Relaxed point defects in InAlO3 (R-3)

Each is one defect in a periodic cell, named by the atoms that it adds and removes. Nearby atoms may have rearranged, and its site needn't be the most stable one. Unless it was free, the lattice is the bulk crystal's, which may come from another functional.

One interstitial H atom (Al16HIn16O48, charge +1), loosely relaxed in r2SCAN:
81
Lattice="-5.0954 -8.8255 0 -10.1908 0 0 -5.0954 -2.9418 -9.3443" pbc="T T T"
In -7.689 -4.43 -8.952
In -15.284 -8.815 -8.949
In -10.183 -8.846 -8.924
In -12.734 -4.412 -8.936
O -14.275 -10.435 -8.098
O -17.214 -8.877 -8.124
O -12.099 -8.913 -8.08
O -14.4 -7.121 -8.09
O -9.307 -7.135 -8.089
O -11.728 -6.033 -8.077
O -6.615 -6.001 -8.078
O -9.583 -4.493 -8.09
O -11.854 -2.702 -8.089
O -6.816 -2.722 -8.112
O -9.173 -10.492 -8.002
O -14.634 -4.455 -8.039
Al -5.23 -2.942 -7.28
Al -12.74 -7.362 -7.202
Al -7.644 -7.328 -7.204
Al -10.188 -2.935 -7.209
Al -12.763 -10.291 -6.858
Al -17.774 -10.227 -6.929
Al -15.281 -5.881 -6.853
Al -10.198 -5.885 -6.86
O -16.146 -10.481 -6
O -11.063 -10.549 -5.979
O -13.367 -8.753 -5.967
O -8.261 -8.737 -5.985
O -16.313 -7.187 -5.971
O -11.219 -7.204 -5.957
O -13.644 -6.135 -5.964
O -8.537 -6.102 -5.981
O -10.827 -4.328 -5.971
O -5.681 -4.289 -5.961
O -8.66 -2.802 -5.977
O -13.51 -2.657 -5.701
In -15.285 -8.801 -5.114
In -10.182 -8.833 -5.14
In -12.687 -4.559 -5.078
In -7.646 -4.426 -5.131
H -13.09 -2.27 -4.89
In -7.65 -7.352 -4.26
In -10.177 -2.932 -4.268
In -12.739 -7.415 -4.242
In -5.169 -2.967 -4.201
O -11.707 -9.014 -3.42
O -6.632 -8.975 -3.411
O -9.565 -7.45 -3.424
O -14.656 -7.433 -3.402
O -11.865 -5.693 -3.393
O -6.753 -5.655 -3.426
O -9.185 -4.573 -3.426
O -4.068 -4.564 -3.419
O -12.11 -2.998 -3.433
O -7.063 -3.03 -3.409
O -4.193 -1.277 -3.436
O -9.307 -1.24 -3.408
Al -10.192 -5.894 -2.535
Al -5.104 -5.887 -2.52
Al -7.66 -1.478 -2.516
Al -2.544 -1.461 -2.494
Al -15.296 -8.829 -2.18
Al -10.194 -8.839 -2.192
Al -12.749 -4.418 -2.168
Al -7.665 -4.42 -2.183
O -13.637 -9.052 -1.29
O -8.545 -9.055 -1.305
O -10.821 -7.284 -1.308
O -5.728 -7.284 -1.28
O -13.775 -5.741 -1.283
O -8.676 -5.74 -1.306
O -11.089 -4.633 -1.307
O -5.999 -4.644 -1.307
O -8.286 -2.864 -1.287
O -3.191 -2.871 -1.302
O -11.218 -1.322 -1.281
O -6.12 -1.336 -1.299
In -12.73 -7.362 -0.483
In -7.657 -7.352 -0.464
In -5.113 -2.964 -0.448
In -10.195 -2.944 -0.447

One interstitial H atom (Al16HIn16O48, charge -1), relaxed in r2SCAN:
81
Lattice="-5.0954 -8.8255 0 -10.1908 0 0 -5.0954 -2.9418 -9.3443" pbc="T T T"
In -15.263 -8.853 -8.912
In -12.72 -4.412 -8.912
In -7.645 -4.43 -8.913
In -10.176 -8.841 -8.796
O -9.086 -10.581 -8.121
O -14.27 -10.48 -8.062
O -17.187 -8.915 -8.07
O -12.224 -8.917 -8.115
O -14.398 -7.146 -8.061
O -9.218 -7.028 -8.117
O -11.704 -6.048 -8.072
O -6.598 -6.032 -8.063
O -14.63 -4.521 -8.06
O -9.551 -4.477 -8.061
O -11.803 -2.739 -8.062
O -6.736 -2.734 -8.071
Al -12.739 -7.361 -7.171
Al -7.613 -7.357 -7.171
Al -10.176 -2.956 -7.171
Al -5.079 -2.974 -7.172
H -10.17 -8.845 -7.004
Al -17.804 -10.318 -6.834
Al -12.739 -10.322 -6.833
Al -15.271 -5.898 -6.834
Al -10.179 -5.881 -6.834
O -11.137 -10.65 -5.888
O -16.144 -10.536 -5.944
O -13.358 -8.764 -5.934
O -8.124 -8.762 -5.887
O -16.273 -7.198 -5.943
O -11.265 -7.104 -5.888
O -13.642 -6.115 -5.945
O -8.521 -6.121 -5.935
O -5.706 -4.377 -5.944
O -10.818 -4.335 -5.944
O -13.745 -2.805 -5.934
O -8.659 -2.823 -5.943
In -10.176 -8.839 -5.21
In -15.282 -8.828 -5.093
In -12.729 -4.441 -5.092
In -7.613 -4.425 -5.093
In -12.714 -7.373 -4.232
In -7.639 -7.377 -4.229
In -10.177 -2.957 -4.245
In -5.085 -2.943 -4.23
O -11.697 -9.006 -3.411
O -6.589 -8.98 -3.371
O -14.626 -7.441 -3.37
O -9.562 -7.443 -3.41
O -11.85 -5.663 -3.37
O -6.74 -5.688 -3.371
O -9.161 -4.577 -3.394
O -4.071 -4.568 -3.372
O -6.998 -3.054 -3.37
O -12.088 -3.03 -3.393
O -9.283 -1.267 -3.393
O -4.178 -1.248 -3.411
Al -10.185 -5.899 -2.509
Al -5.081 -5.898 -2.459
Al -7.623 -1.491 -2.509
Al -2.53 -1.477 -2.509
Al -15.264 -8.839 -2.152
Al -10.177 -8.841 -2.203
Al -12.731 -4.421 -2.152
Al -7.632 -4.436 -2.152
O -13.598 -9.076 -1.291
O -8.518 -9.05 -1.29
O -10.822 -7.296 -1.29
O -5.697 -7.295 -1.251
O -8.668 -5.758 -1.289
O -5.984 -4.665 -1.251
O -11.07 -4.646 -1.268
O -8.264 -2.884 -1.268
O -3.165 -2.859 -1.291
O -11.192 -1.337 -1.267
O -6.091 -1.345 -1.289
O -13.752 -5.732 -1.249
In -12.735 -7.365 -0.431
In -7.619 -7.361 -0.43
In -10.175 -2.957 -0.417
In -5.079 -2.968 -0.43
